Relaxed structures from a DFT study of these cases:
- Mo(CO)6 adsorbed on a full inhibitor layer of CF3COOH (bound by CF3COOH + OH* → C2O2F3* + H2O; 3.6 per nm²) on amorphous Al2O3 with 7.2 OH per nm²
- the reaction [C2F3O2]* + Mo(CO)6 → [C2F3O2]Mo(CO)5* + CO at a full inhibitor layer of CF3COOH (bound by CF3COOH + OH* → C2O2F3* + H2O; 3.6 per nm²) on amorphous Al2O3 with 7.2 OH per nm²
- Mo(CO)6 adsorbed on a full inhibitor layer of CF3COOH (bound by CF3COOH + OH* → C2O2F3* + H2O; 3.6 per nm²), less one molecule per cell, on amorphous Al2O3 with 7.2 OH per nm²
- the reaction [C2F3O2]* + Mo(CO)6 → [C2F3O2]Mo(CO)5* + CO at a full inhibitor layer of CF3COOH (bound by CF3COOH + OH* → C2O2F3* + H2O; 3.6 per nm²), less one molecule per cell, on amorphous Al2O3 with 7.2 OH per nm²
- the reaction Mo(CO)6 → Mo(CO)5* + CO at a full inhibitor layer of CF3COOH (bound by CF3COOH + OH* → C2O2F3* + H2O; 3.6 per nm²), less one molecule per cell, on amorphous Al2O3 with 7.2 OH per nm²

They can include metastable forms and reference structures, such as a clean host or a free molecule. Learned potentials proposed many of the starting structures, and made any amorphous part.

A slab (Al36C12F9H11MoO70), relaxed in r2SCAN+rVV10 with the first 52 atoms held:
139
Lattice="10.3634 0 0 -0.0736 10.699 0 0 0 30" pbc="T T F"
H 0.559 4.656 6
H 9.607 0.713 6.199
H 5.632 10.403 6.731
O 0.467 5.129 6.829
O 9.748 10.666 6.761
H 9.216 6.821 7.071
O 5.081 10.394 7.52
H 5.85 3.325 7.611
H 1.074 0.032 7.696
O 8.667 6.339 7.703
O 9.895 2.857 7.856
O 7.309 9.059 7.923
O 7.394 1.112 8.008
O 5.21 2.731 8.013
O 2.407 3.369 8.13
Al 9.449 4.684 8.081
Al 1.776 5.05 8.104
O 2.843 6.349 8.106
Al 8.641 10.293 8.097
O 1.708 0.529 8.281
Al 1.059 2.227 8.485
Al 5.694 1.061 8.626
O 7.882 4.029 8.639
O 9.609 8.793 8.656
Al 8.473 2.212 8.85
Al 5.698 9.097 8.78
Al 8.071 7.672 8.858
O 3.776 9.044 9.201
Al 3.864 3.176 9.336
O 0.419 4.942 9.326
O 9.387 0.712 9.424
Al 3.141 7.388 9.432
O 4.031 1.361 9.509
O 6.329 7.542 9.528
Al 2.936 10.63 9.5
O 5.972 10.427 9.972
Al 6.879 4.149 10.114
O 0.801 2.328 10.245
O 5.134 4.168 10.174
Al 10.305 8.272 10.16
O 1.593 7.613 10.329
O 9.011 7.104 10.36
O 7.605 2.534 10.503
O 2.728 4.054 10.619
Al 0.226 0.58 10.739
O 4.096 6.629 10.674
Al 0.954 4.024 10.781
O 1.936 10.629 10.955
O 7.274 5.504 11.122
Al 5.875 6.843 11.183
O 9.971 9.604 11.252
Al 4.009 4.947 11.604
Al 5.894 10.122 11.638
Al 8.884 5.937 11.703
O 10.058 4.561 11.939
Al 8.038 1.813 12.109
Al 1.994 7.279 12.071
O 6.378 8.438 12.165
O 9.753 1.284 12.27
O 4.39 10.525 12.5
O 6.874 0.564 12.585
O 2.49 5.658 12.564
O 5.238 5.976 12.622
O 0.288 7.459 12.666
Al 2.544 10.411 12.684
O 4.506 3.595 12.798
Al 10.096 9.161 12.898
O 2.753 8.54 13.044
O 2.316 1.456 13.241
O 7.642 3.134 13.185
O 8.623 5.961 13.504
O 0.882 10.237 13.563
Al 0.429 1.214 13.85
Al 3.522 2.538 13.783
Al 6.03 3.357 13.779
Al 9.678 4.373 13.788
Al 7.082 8.459 13.827
Al 5.36 0.216 14.026
O 8.818 8.67 13.96
Al 2.277 5.408 14.299
Al 5.168 6.138 14.329
O 0.18 2.903 14.362
Al 10.005 7.05 14.433
O 5.085 1.901 14.489
O 0.576 5.512 14.495
O 6.57 9.902 14.745
H 1.633 3.359 14.799
O 2.592 3.713 14.783
O 6.514 7.143 14.821
O 6.062 4.712 14.917
O 3.521 6.577 14.865
Al 2.844 8.343 14.891
O 3.808 10.001 14.909
O 9.108 0.982 15.085
Al 7.662 5.675 15.205
O 1.049 8.039 15.178
O 8.705 4.227 15.36
Al 7.962 10.456 15.719
O 1.455 0.991 15.792
Al 9.297 2.633 15.778
H 3.688 10.337 15.809
O 8.956 6.793 15.902
H 0.857 8.264 16.128
H 8.731 7.663 16.328
O 8.622 9.229 16.74
C 1.181 1.577 16.843
O 3.171 8.409 16.752
O 6.914 0.654 16.914
O 0.24 2.402 17.06
O 8.005 2.584 17.193
C 7.089 1.781 17.434
O 1.294 5.419 17.417
O 7.135 5.537 17.478
H 9.013 9.411 17.596
F 5.028 2.839 17.729
C 2.377 8.4 17.748
O 1.154 8.51 17.741
F 3.139 0.592 17.766
C 2.033 1.282 18.094
C 0.474 5.485 18.207
C 7.952 5.518 18.297
C 6.002 2.239 18.431
F 2.403 2.408 18.704
F 1.331 0.544 18.96
F 5.489 1.213 19.098
C 3.096 8.179 19.1
F 3.505 6.897 19.178
F 4.169 8.964 19.228
F 6.483 3.12 19.311
Mo 9.408 5.553 19.694
C 9.325 7.604 19.666
O 9.223 8.741 19.692
C 9.428 3.499 19.837
O 9.416 2.366 19.967
F 2.279 8.41 20.13
C 0.593 5.659 21.072
C 7.993 5.569 21.185
O 1.453 5.725 21.814
O 7.198 5.563 22.003

A slab (Al36C6F9H11O64), relaxed in r2SCAN+rVV10 with the first 52 atoms held:
126
Lattice="10.3634 0 0 -0.0736 10.699 0 0 0 27.5" pbc="T T F"
H 0.559 4.656 6
H 9.607 0.713 6.199
H 5.632 10.403 6.731
O 0.467 5.129 6.829
O 9.748 10.666 6.761
H 9.216 6.821 7.071
O 5.081 10.394 7.52
H 5.85 3.325 7.611
H 1.074 0.032 7.696
O 8.667 6.339 7.703
O 9.895 2.857 7.856
O 7.309 9.059 7.923
O 7.394 1.112 8.008
O 5.21 2.731 8.013
O 2.407 3.369 8.13
Al 9.449 4.684 8.081
Al 1.776 5.05 8.104
O 2.843 6.349 8.106
Al 8.641 10.293 8.097
O 1.708 0.529 8.281
Al 1.059 2.227 8.485
Al 5.694 1.061 8.626
O 7.882 4.029 8.639
O 9.609 8.793 8.656
Al 8.473 2.212 8.85
Al 5.698 9.097 8.78
Al 8.071 7.672 8.858
O 3.776 9.044 9.201
Al 3.864 3.176 9.336
O 0.419 4.942 9.326
O 9.387 0.712 9.424
Al 3.141 7.388 9.432
O 4.031 1.361 9.509
O 6.329 7.542 9.528
Al 2.936 10.63 9.5
O 5.972 10.427 9.972
Al 6.879 4.149 10.114
O 0.801 2.328 10.245
O 5.134 4.168 10.174
Al 10.305 8.272 10.16
O 1.593 7.613 10.329
O 9.011 7.104 10.36
O 7.605 2.534 10.503
O 2.728 4.054 10.619
Al 0.226 0.58 10.739
O 4.096 6.629 10.674
Al 0.954 4.024 10.781
O 1.936 10.629 10.955
O 7.274 5.504 11.122
Al 5.875 6.843 11.183
O 9.971 9.604 11.252
Al 4.009 4.947 11.604
Al 5.886 10.123 11.638
Al 8.89 5.937 11.697
O 10.062 4.559 11.941
Al 8.031 1.813 12.111
Al 1.99 7.277 12.07
O 6.373 8.447 12.175
O 9.745 1.284 12.276
O 4.387 10.529 12.501
O 6.868 0.559 12.593
O 2.486 5.657 12.565
O 5.234 5.976 12.623
O 0.283 7.437 12.659
Al 2.541 10.414 12.68
O 4.501 3.599 12.798
Al 10.104 9.143 12.895
O 2.742 8.541 13.045
O 2.312 1.457 13.219
O 7.616 3.14 13.17
O 8.621 5.945 13.495
O 0.878 10.233 13.56
Al 3.513 2.537 13.774
Al 6.017 3.358 13.786
Al 9.685 4.364 13.786
Al 7.082 8.492 13.841
Al 0.424 1.208 13.864
O 8.823 8.626 13.941
Al 5.37 0.223 14.026
Al 2.266 5.412 14.296
Al 5.147 6.157 14.328
O 0.197 2.91 14.354
O 5.074 1.905 14.49
O 0.565 5.521 14.523
Al 9.973 7.053 14.457
H 1.613 3.362 14.759
O 2.581 3.717 14.768
O 6.504 7.152 14.797
O 6.592 9.934 14.779
O 6.05 4.727 14.925
O 3.5 6.591 14.874
Al 2.82 8.355 14.895
O 3.835 9.978 14.908
O 9.133 1.001 15.125
Al 7.661 5.662 15.104
O 1.01 8.053 15.173
O 8.681 4.204 15.339
O 1.5 1.014 15.724
Al 9.35 2.654 15.822
H 3.735 10.315 15.81
Al 7.954 10.512 15.786
O 8.88 6.757 15.921
H 0.797 8.446 16.058
H 8.632 7.619 16.345
C 1.333 1.682 16.752
O 3.069 8.456 16.763
O 8.592 9.244 16.765
O 6.948 0.741 16.984
O 0.381 2.472 17.021
O 8.176 2.581 17.303
H 9.356 9.355 17.339
F 3.433 0.817 17.458
C 7.249 1.802 17.583
O 1.065 8.999 17.625
C 2.256 8.702 17.715
C 2.406 1.598 17.856
F 2.892 2.809 18.121
F 5.662 3.303 18.434
C 6.381 2.228 18.787
F 1.905 1.079 18.975
C 2.906 8.565 19.113
F 5.556 1.265 19.174
F 4.031 9.286 19.191
F 3.222 7.276 19.326
F 7.165 2.562 19.812
F 2.083 8.96 20.079

A slab (Al36C12F9H11MoO70), relaxed in r2SCAN+rVV10 with the first 52 atoms held:
139
Lattice="10.3634 0 0 -0.0736 10.699 0 0 0 30" pbc="T T F"
H 0.559 4.656 6
H 9.607 0.713 6.199
H 5.632 10.403 6.731
O 0.467 5.129 6.829
O 9.748 10.666 6.761
H 9.216 6.821 7.071
O 5.081 10.394 7.52
H 5.85 3.325 7.611
H 1.074 0.032 7.696
O 8.667 6.339 7.703
O 9.895 2.857 7.856
O 7.309 9.059 7.923
O 7.394 1.112 8.008
O 5.21 2.731 8.013
O 2.407 3.369 8.13
Al 9.449 4.684 8.081
Al 1.776 5.05 8.104
O 2.843 6.349 8.106
Al 8.641 10.293 8.097
O 1.708 0.529 8.281
Al 1.059 2.227 8.485
Al 5.694 1.061 8.626
O 7.882 4.029 8.639
O 9.609 8.793 8.656
Al 8.473 2.212 8.85
Al 5.698 9.097 8.78
Al 8.071 7.672 8.858
O 3.776 9.044 9.201
Al 3.864 3.176 9.336
O 0.419 4.942 9.326
O 9.387 0.712 9.424
Al 3.141 7.388 9.432
O 4.031 1.361 9.509
O 6.329 7.542 9.528
Al 2.936 10.63 9.5
O 5.972 10.427 9.972
Al 6.879 4.149 10.114
O 0.801 2.328 10.245
O 5.134 4.168 10.174
Al 10.305 8.272 10.16
O 1.593 7.613 10.329
O 9.011 7.104 10.36
O 7.605 2.534 10.503
O 2.728 4.054 10.619
Al 0.226 0.58 10.739
O 4.096 6.629 10.674
Al 0.954 4.024 10.781
O 1.936 10.629 10.955
O 7.274 5.504 11.122
Al 5.875 6.843 11.183
O 9.971 9.604 11.252
Al 4.009 4.947 11.604
Al 5.896 10.124 11.642
Al 8.884 5.933 11.701
O 10.053 4.551 11.934
Al 8.045 1.808 12.111
Al 2.003 7.279 12.063
O 6.382 8.451 12.183
O 9.757 1.275 12.283
O 4.399 10.533 12.513
O 6.883 0.552 12.606
O 2.489 5.658 12.559
O 5.232 5.977 12.614
O 0.295 7.455 12.646
Al 2.552 10.414 12.679
O 4.511 3.587 12.783
Al 10.109 9.161 12.899
O 2.761 8.546 13.033
O 2.321 1.46 13.234
O 7.656 3.136 13.181
O 8.621 5.955 13.496
O 0.893 10.238 13.571
Al 3.532 2.538 13.779
Al 6.036 3.361 13.764
Al 9.632 4.359 13.787
Al 7.101 8.487 13.848
Al 0.457 1.221 13.857
Al 5.385 0.218 14.038
O 8.838 8.652 13.959
Al 2.266 5.409 14.289
Al 5.166 6.151 14.318
O 0.157 2.899 14.363
Al 9.987 7.025 14.384
O 5.094 1.903 14.484
O 0.565 5.495 14.497
H 1.632 3.364 14.789
O 2.589 3.714 14.771
O 6.506 7.162 14.809
O 6.597 9.922 14.819
O 6.042 4.714 14.888
O 3.513 6.583 14.859
Al 2.845 8.342 14.877
O 3.837 9.976 14.926
O 1.042 8.024 15.133
O 9.099 0.978 15.189
Al 7.614 5.665 15.286
O 8.678 4.226 15.373
O 1.479 1.021 15.768
Al 9.325 2.655 15.822
H 3.714 10.318 15.823
O 8.961 6.806 15.87
Al 7.903 10.535 15.87
H 0.835 8.338 16.043
H 8.714 7.646 16.295
C 1.25 1.641 16.815
O 3.079 8.396 16.764
O 6.846 0.78 17.001
O 8.629 9.355 16.988
O 0.312 2.457 17.053
H 9.584 9.465 17.113
O 6.817 5.807 17.234
O 8.085 2.623 17.258
C 7.088 1.924 17.478
F 5.122 3.16 17.517
O 1.064 8.868 17.634
F 3.22 0.638 17.697
C 2.251 8.532 17.715
C 7.145 6.708 17.921
C 2.173 1.42 18.029
C 5.996 2.574 18.356
F 2.637 2.577 18.486
O 0.012 5.836 18.526
C 9.624 6.687 18.656
F 1.492 0.819 19.007
Mo 8.122 8.035 18.981
F 5.353 1.685 19.098
F 6.51 3.508 19.149
F 3.991 7.609 19.075
C 2.812 8.233 19.131
C 6.56 9.259 19.533
F 1.961 7.458 19.81
F 2.963 9.373 19.812
O 8.72 1.567 20.024
O 5.715 9.87 19.997
C 9.505 9.156 20.093
C 9.389 2.402 20.384
C 7.703 6.993 20.584
O 10.276 9.656 20.762
O 7.443 6.365 21.511

A slab (Al36C11F9H11MoO69), relaxed in r2SCAN+rVV10 with the first 52 atoms held:
137
Lattice="10.3634 0 0 -0.0736 10.699 0 0 0 30" pbc="T T F"
H 0.559 4.656 6
H 9.607 0.713 6.199
H 5.632 10.403 6.731
O 0.467 5.129 6.829
O 9.748 10.666 6.761
H 9.216 6.821 7.071
O 5.081 10.394 7.52
H 5.85 3.325 7.611
H 1.074 0.032 7.696
O 8.667 6.339 7.703
O 9.895 2.857 7.856
O 7.309 9.059 7.923
O 7.394 1.112 8.008
O 5.21 2.731 8.013
O 2.407 3.369 8.13
Al 9.449 4.684 8.081
Al 1.776 5.05 8.104
O 2.843 6.349 8.106
Al 8.641 10.293 8.097
O 1.708 0.529 8.281
Al 1.059 2.227 8.485
Al 5.694 1.061 8.626
O 7.882 4.029 8.639
O 9.609 8.793 8.656
Al 8.473 2.212 8.85
Al 5.698 9.097 8.78
Al 8.071 7.672 8.858
O 3.776 9.044 9.201
Al 3.864 3.176 9.336
O 0.419 4.942 9.326
O 9.387 0.712 9.424
Al 3.141 7.388 9.432
O 4.031 1.361 9.509
O 6.329 7.542 9.528
Al 2.936 10.63 9.5
O 5.972 10.427 9.972
Al 6.879 4.149 10.114
O 0.801 2.328 10.245
O 5.134 4.168 10.174
Al 10.305 8.272 10.16
O 1.593 7.613 10.329
O 9.011 7.104 10.36
O 7.605 2.534 10.503
O 2.728 4.054 10.619
Al 0.226 0.58 10.739
O 4.096 6.629 10.674
Al 0.954 4.024 10.781
O 1.936 10.629 10.955
O 7.274 5.504 11.122
Al 5.875 6.843 11.183
O 9.971 9.604 11.252
Al 4.009 4.947 11.604
Al 5.899 10.125 11.642
Al 8.885 5.934 11.704
O 10.048 4.548 11.933
Al 8.047 1.812 12.111
Al 1.998 7.277 12.061
O 6.383 8.453 12.189
O 9.756 1.274 12.283
O 4.4 10.532 12.508
O 6.881 0.559 12.606
O 2.489 5.659 12.558
O 5.231 5.981 12.618
O 0.286 7.445 12.64
Al 2.553 10.413 12.674
O 4.524 3.586 12.776
Al 10.109 9.156 12.899
O 2.757 8.543 13.028
O 2.323 1.461 13.208
O 7.665 3.142 13.186
O 8.611 5.944 13.503
O 0.894 10.235 13.567
Al 3.532 2.538 13.759
Al 6.041 3.361 13.771
Al 9.612 4.346 13.787
Al 0.457 1.217 13.858
Al 7.097 8.489 13.857
Al 5.384 0.221 14.034
O 8.836 8.649 13.958
Al 2.259 5.41 14.287
Al 5.164 6.153 14.322
O 0.166 2.902 14.356
Al 9.981 7.016 14.384
O 5.089 1.904 14.484
O 0.557 5.489 14.495
H 1.615 3.366 14.735
O 2.581 3.713 14.739
O 6.503 7.163 14.82
O 6.603 9.938 14.824
O 6.039 4.714 14.899
O 3.507 6.585 14.863
Al 2.839 8.341 14.873
O 3.845 9.964 14.915
O 1.033 8.022 15.12
O 9.135 0.986 15.2
Al 7.615 5.657 15.3
O 8.674 4.206 15.395
O 1.532 1.039 15.706
H 3.716 10.321 15.806
Al 9.375 2.658 15.852
O 8.961 6.799 15.872
Al 7.923 10.544 15.857
H 0.81 8.417 15.992
H 8.714 7.643 16.291
C 1.394 1.726 16.728
O 3.036 8.422 16.769
O 0.439 2.5 17.021
O 8.637 9.34 16.953
O 6.951 0.773 17.077
H 9.592 9.456 17.088
O 6.844 5.815 17.26
O 8.244 2.576 17.371
F 3.399 0.702 17.493
O 1.039 9.086 17.551
C 7.312 1.821 17.683
F 3.228 2.861 17.654
C 2.201 8.682 17.686
C 2.543 1.716 17.756
C 7.182 6.709 17.95
O 0.118 5.982 18.533
C 9.692 6.8 18.66
F 2.104 1.582 18.997
F 5.36 1.679 19.047
C 6.581 2.189 18.995
Mo 8.136 8.09 18.968
F 6.505 3.509 19.136
C 2.713 8.477 19.136
F 3.845 7.775 19.166
C 6.529 9.239 19.529
F 2.921 9.668 19.705
F 1.801 7.828 19.868
F 7.306 1.69 20.01
C 9.435 9.416 19.954
O 5.67 9.812 20.017
O 10.149 10.105 20.51
C 7.796 7.1 20.626
O 7.594 6.511 21.592

A slab (Al36C6F9H11O64), relaxed in r2SCAN+rVV10 with the first 52 atoms held:
126
Lattice="10.3634 0 0 -0.0736 10.699 0 0 0 27.5" pbc="T T F"
H 0.559 4.656 6
H 9.607 0.713 6.199
H 5.632 10.403 6.731
O 0.467 5.129 6.829
O 9.748 10.666 6.761
H 9.216 6.821 7.071
O 5.081 10.394 7.52
H 5.85 3.325 7.611
H 1.074 0.032 7.696
O 8.667 6.339 7.703
O 9.895 2.857 7.856
O 7.309 9.059 7.923
O 7.394 1.112 8.008
O 5.21 2.731 8.013
O 2.407 3.369 8.13
Al 9.449 4.684 8.081
Al 1.776 5.05 8.104
O 2.843 6.349 8.106
Al 8.641 10.293 8.097
O 1.708 0.529 8.281
Al 1.059 2.227 8.485
Al 5.694 1.061 8.626
O 7.882 4.029 8.639
O 9.609 8.793 8.656
Al 8.473 2.212 8.85
Al 5.698 9.097 8.78
Al 8.071 7.672 8.858
O 3.776 9.044 9.201
Al 3.864 3.176 9.336
O 0.419 4.942 9.326
O 9.387 0.712 9.424
Al 3.141 7.388 9.432
O 4.031 1.361 9.509
O 6.329 7.542 9.528
Al 2.936 10.63 9.5
O 5.972 10.427 9.972
Al 6.879 4.149 10.114
O 0.801 2.328 10.245
O 5.134 4.168 10.174
Al 10.305 8.272 10.16
O 1.593 7.613 10.329
O 9.011 7.104 10.36
O 7.605 2.534 10.503
O 2.728 4.054 10.619
Al 0.226 0.58 10.739
O 4.096 6.629 10.674
Al 0.954 4.024 10.781
O 1.936 10.629 10.955
O 7.274 5.504 11.122
Al 5.875 6.843 11.183
O 9.971 9.604 11.252
Al 4.009 4.947 11.604
Al 5.886 10.123 11.638
Al 8.89 5.936 11.696
O 10.061 4.558 11.94
Al 8.031 1.813 12.111
Al 1.992 7.278 12.07
O 6.373 8.448 12.175
O 9.746 1.283 12.277
O 4.387 10.53 12.501
O 6.87 0.558 12.592
O 2.488 5.659 12.566
O 5.234 5.976 12.623
O 0.285 7.438 12.659
Al 2.542 10.415 12.679
O 4.501 3.599 12.799
Al 10.103 9.143 12.895
O 2.743 8.543 13.045
O 2.313 1.456 13.226
O 7.618 3.141 13.169
O 8.622 5.943 13.493
O 0.879 10.231 13.561
Al 3.515 2.537 13.778
Al 6.018 3.359 13.786
Al 9.684 4.36 13.784
Al 7.084 8.492 13.841
Al 0.424 1.205 13.866
O 8.824 8.624 13.939
Al 5.372 0.222 14.027
Al 2.266 5.414 14.297
Al 5.149 6.157 14.328
O 0.199 2.908 14.356
O 5.079 1.905 14.488
O 0.564 5.515 14.519
Al 9.976 7.05 14.451
H 1.617 3.363 14.762
O 2.584 3.718 14.772
O 6.506 7.152 14.797
O 6.597 9.936 14.779
O 6.051 4.728 14.925
O 3.502 6.591 14.877
Al 2.82 8.358 14.894
O 3.845 9.976 14.91
O 9.136 1 15.13
Al 7.663 5.662 15.102
O 1.017 8.04 15.174
O 8.68 4.201 15.338
O 1.494 1.004 15.738
Al 9.355 2.655 15.824
H 3.762 10.294 15.821
Al 7.956 10.514 15.79
O 8.884 6.756 15.917
H 0.818 8.319 16.108
H 8.633 7.615 16.342
C 1.332 1.681 16.761
O 3.072 8.481 16.76
O 8.584 9.244 16.773
O 6.939 0.752 16.969
O 0.388 2.483 17.023
O 8.179 2.582 17.304
H 9.356 9.334 17.339
F 3.518 1.004 17.39
C 7.232 1.82 17.562
C 2.261 8.584 17.74
O 1.04 8.717 17.692
C 2.385 1.548 17.88
F 5.45 3.192 18.196
F 2.682 2.724 18.415
C 6.299 2.282 18.703
F 1.927 0.74 18.844
C 2.968 8.489 19.113
F 5.598 1.276 19.211
F 3.999 9.341 19.178
F 3.448 7.244 19.271
F 7 2.855 19.676
F 2.139 8.75 20.117

A slab (Al36C12F9H11MoO70), relaxed in r2SCAN+rVV10 with the first 52 atoms held:
139
Lattice="10.3634 0 0 -0.0736 10.699 0 0 0 30" pbc="T T F"
H 0.559 4.656 6
H 9.607 0.713 6.199
H 5.632 10.403 6.731
O 0.467 5.129 6.829
O 9.748 10.666 6.761
H 9.216 6.821 7.071
O 5.081 10.394 7.52
H 5.85 3.325 7.611
H 1.074 0.032 7.696
O 8.667 6.339 7.703
O 9.895 2.857 7.856
O 7.309 9.059 7.923
O 7.394 1.112 8.008
O 5.21 2.731 8.013
O 2.407 3.369 8.13
Al 9.449 4.684 8.081
Al 1.776 5.05 8.104
O 2.843 6.349 8.106
Al 8.641 10.293 8.097
O 1.708 0.529 8.281
Al 1.059 2.227 8.485
Al 5.694 1.061 8.626
O 7.882 4.029 8.639
O 9.609 8.793 8.656
Al 8.473 2.212 8.85
Al 5.698 9.097 8.78
Al 8.071 7.672 8.858
O 3.776 9.044 9.201
Al 3.864 3.176 9.336
O 0.419 4.942 9.326
O 9.387 0.712 9.424
Al 3.141 7.388 9.432
O 4.031 1.361 9.509
O 6.329 7.542 9.528
Al 2.936 10.63 9.5
O 5.972 10.427 9.972
Al 6.879 4.149 10.114
O 0.801 2.328 10.245
O 5.134 4.168 10.174
Al 10.305 8.272 10.16
O 1.593 7.613 10.329
O 9.011 7.104 10.36
O 7.605 2.534 10.503
O 2.728 4.054 10.619
Al 0.226 0.58 10.739
O 4.096 6.629 10.674
Al 0.954 4.024 10.781
O 1.936 10.629 10.955
O 7.274 5.504 11.122
Al 5.875 6.843 11.183
O 9.971 9.604 11.252
Al 4.009 4.947 11.604
Al 5.904 10.118 11.632
Al 8.879 5.93 11.696
O 10.072 4.572 11.951
Al 8.03 1.815 12.115
Al 1.992 7.284 12.072
O 6.389 8.439 12.161
O 9.747 1.281 12.275
O 4.396 10.538 12.454
O 6.879 0.553 12.589
O 2.472 5.656 12.553
O 5.239 5.977 12.621
O 0.314 7.497 12.728
Al 2.558 10.425 12.713
O 4.484 3.619 12.809
Al 10.078 9.187 12.902
O 2.775 8.531 13.033
O 2.29 1.486 13.213
O 7.597 3.139 13.164
O 8.644 5.989 13.49
O 0.884 10.232 13.572
Al 3.496 2.555 13.776
Al 6.009 3.37 13.787
Al 9.72 4.397 13.803
Al 7.075 8.489 13.83
Al 0.424 1.218 13.861
Al 5.337 0.248 13.991
O 8.816 8.69 13.987
Al 2.278 5.409 14.286
Al 5.163 6.144 14.328
O 0.171 2.907 14.382
O 5.062 1.92 14.477
O 0.585 5.545 14.54
Al 10.009 7.089 14.479
O 6.5 9.908 14.747
H 1.617 3.36 14.822
O 2.575 3.72 14.793
O 3.514 6.567 14.85
O 6.514 7.151 14.792
O 3.63 10.155 14.767
O 6.066 4.73 14.93
Al 2.877 8.376 14.854
O 9.039 0.988 15.071
Al 7.677 5.69 15.108
O 8.696 4.245 15.311
O 1.106 8.041 15.3
H 3.342 10.603 15.577
O 1.403 0.967 15.734
Al 7.887 10.483 15.749
Al 9.234 2.639 15.779
O 8.907 6.795 15.92
H 8.656 7.665 16.335
H 1.016 8.002 16.267
O 3.522 8.48 16.575
C 1.082 1.454 16.829
O 8.561 9.243 16.753
O 6.839 0.66 16.942
O 0.146 2.265 17.078
O 7.855 2.644 17.071
C 6.968 1.833 17.375
F 4.827 2.762 17.547
F 3.06 0.449 17.687
F 5.195 6.449 17.714
C 3.312 7.844 17.653
H 8.46 9.305 17.708
C 1.879 0.975 18.062
O 2.213 7.492 18.077
O 9.486 4.724 18.226
C 5.855 2.345 18.318
F 5.497 8.511 18.332
C 4.637 7.493 18.375
F 1.181 0.005 18.675
C 10.239 5.431 18.726
F 2.105 1.953 18.925
F 6.27 3.371 19.046
F 5.415 1.382 19.12
F 4.467 7.133 19.641
O 9.128 8.849 19.62
C 9.989 8.083 19.669
C 8.863 1.586 19.837
Mo 1.039 6.65 19.864
C 2.397 5.125 20.156
O 3.117 4.263 20.368
O 9.702 1.968 20.48
C 2.042 7.845 21.203
C 0.006 5.953 21.371
O 2.541 8.491 22.002
O 9.754 5.531 22.248

A slab (Al36C11F9H11MoO69), relaxed in r2SCAN+rVV10 with the first 52 atoms held:
137
Lattice="10.3634 0 0 -0.0736 10.699 0 0 0 30" pbc="T T F"
H 0.559 4.656 6
H 9.607 0.713 6.199
H 5.632 10.403 6.731
O 0.467 5.129 6.829
O 9.748 10.666 6.761
H 9.216 6.821 7.071
O 5.081 10.394 7.52
H 5.85 3.325 7.611
H 1.074 0.032 7.696
O 8.667 6.339 7.703
O 9.895 2.857 7.856
O 7.309 9.059 7.923
O 7.394 1.112 8.008
O 5.21 2.731 8.013
O 2.407 3.369 8.13
Al 9.449 4.684 8.081
Al 1.776 5.05 8.104
O 2.843 6.349 8.106
Al 8.641 10.293 8.097
O 1.708 0.529 8.281
Al 1.059 2.227 8.485
Al 5.694 1.061 8.626
O 7.882 4.029 8.639
O 9.609 8.793 8.656
Al 8.473 2.212 8.85
Al 5.698 9.097 8.78
Al 8.071 7.672 8.858
O 3.776 9.044 9.201
Al 3.864 3.176 9.336
O 0.419 4.942 9.326
O 9.387 0.712 9.424
Al 3.141 7.388 9.432
O 4.031 1.361 9.509
O 6.329 7.542 9.528
Al 2.936 10.63 9.5
O 5.972 10.427 9.972
Al 6.879 4.149 10.114
O 0.801 2.328 10.245
O 5.134 4.168 10.174
Al 10.305 8.272 10.16
O 1.593 7.613 10.329
O 9.011 7.104 10.36
O 7.605 2.534 10.503
O 2.728 4.054 10.619
Al 0.226 0.58 10.739
O 4.096 6.629 10.674
Al 0.954 4.024 10.781
O 1.936 10.629 10.955
O 7.274 5.504 11.122
Al 5.875 6.843 11.183
O 9.971 9.604 11.252
Al 4.009 4.947 11.604
Al 5.908 10.117 11.631
Al 8.88 5.927 11.696
O 10.069 4.566 11.95
Al 8.032 1.816 12.114
Al 1.988 7.277 12.071
O 6.388 8.436 12.16
O 9.75 1.284 12.273
O 4.395 10.534 12.444
O 6.881 0.555 12.586
O 2.479 5.655 12.561
O 5.239 5.976 12.622
O 0.307 7.496 12.723
Al 2.558 10.417 12.72
O 4.497 3.612 12.789
Al 10.073 9.187 12.903
O 2.769 8.524 13.033
O 2.282 1.485 13.21
O 7.609 3.141 13.171
O 8.636 5.977 13.491
O 0.877 10.233 13.582
Al 0.43 1.224 13.847
Al 3.498 2.555 13.75
Al 6.012 3.368 13.778
Al 9.714 4.384 13.807
Al 7.069 8.483 13.831
Al 5.318 0.248 13.985
O 8.809 8.685 13.985
Al 2.275 5.413 14.298
Al 5.159 6.143 14.328
O 0.16 2.895 14.398
O 5.059 1.921 14.464
O 0.578 5.543 14.515
Al 10.008 7.083 14.474
O 6.47 9.899 14.737
O 3.584 10.175 14.738
O 2.602 3.723 14.771
O 6.511 7.146 14.799
H 1.663 3.363 14.874
O 6.063 4.724 14.927
O 3.515 6.576 14.858
Al 2.865 8.372 14.856
O 9.013 0.978 15.067
Al 7.677 5.683 15.103
O 8.695 4.24 15.336
O 1.1 8.035 15.302
H 3.234 10.658 15.506
Al 7.845 10.494 15.741
O 1.43 0.979 15.787
Al 9.229 2.62 15.778
O 8.909 6.789 15.918
H 8.647 7.659 16.322
H 1.008 8.036 16.273
O 3.531 8.519 16.574
O 8.488 9.253 16.762
O 6.781 0.709 16.89
C 1.059 1.442 16.879
O 0.08 2.204 17.107
O 7.86 2.652 17.114
O 1.402 4.654 17.214
C 6.927 1.871 17.351
F 4.739 2.702 17.469
C 3.14 8.253 17.746
H 8.162 9.172 17.663
F 2.984 0.397 17.812
C 1.84 1.026 18.146
C 1.148 5.31 18.125
O 1.983 7.979 18.081
C 5.785 2.384 18.258
F 5.233 9.156 18.437
F 4.855 7.055 18.818
C 4.29 8.275 18.782
F 1.099 0.172 18.862
F 2.142 2.073 18.903
F 6.146 3.467 18.929
O 8.307 7.396 18.998
F 5.398 1.443 19.114
C 9.43 7.179 19.141
Mo 0.949 6.62 19.648
F 3.854 8.582 20.001
C 2.649 5.809 20.458
C 0.02 5.344 20.807
O 3.503 5.253 20.979
C 0.993 8.106 21.079
O 9.838 4.585 21.48
O 1.041 8.94 21.856
